Relaxed crystal structures

Hg3AsS4Br (P63mc), relaxed in r2SCAN:
{"group": "P6_3mc", "cell": {"a": 7.505, "c": 9.625}, "sites": [["Hg", "6c", 0.496, 0.504, 0], ["As", "2a", 0, 0, 0.0128], ["S", "2b", "1/3", "2/3", 0.1328], ["S", "6c", 0.1492, 0.8508, 0.3874], ["Br", "2b", "1/3", "2/3", 0.7174]]}

BiSBr (Pnma), relaxed in r2SCAN:
{"group": "Pnma", "cell": {"a": 8.373, "b": 4.08, "c": 10.129}, "sites": [["Bi", "4c", 0.1264, 0.25, 0.1318], ["S", "4c", 0.8339, 0.25, 0.0457], ["Br", "4c", 0.5164, 0.25, 0.8187]]}

BiHgS2Br (C2/m), relaxed in r2SCAN:
{"group": "C2/m", "cell": {"a": 13.991, "b": 4.125, "c": 9.117, "beta": 87.82}, "sites": [["Hg", "2a", 0, 0, 0], ["Hg", "2c", 0, 0, 0.5], ["Bi", "4i", 0.7193, 0, 0.1917], ["S", "4i", 0.34, 0, 0.0743], ["S", "4i", 0.0792, 0, 0.2306], ["Br", "4i", 0.3616, 0, 0.4443]]}
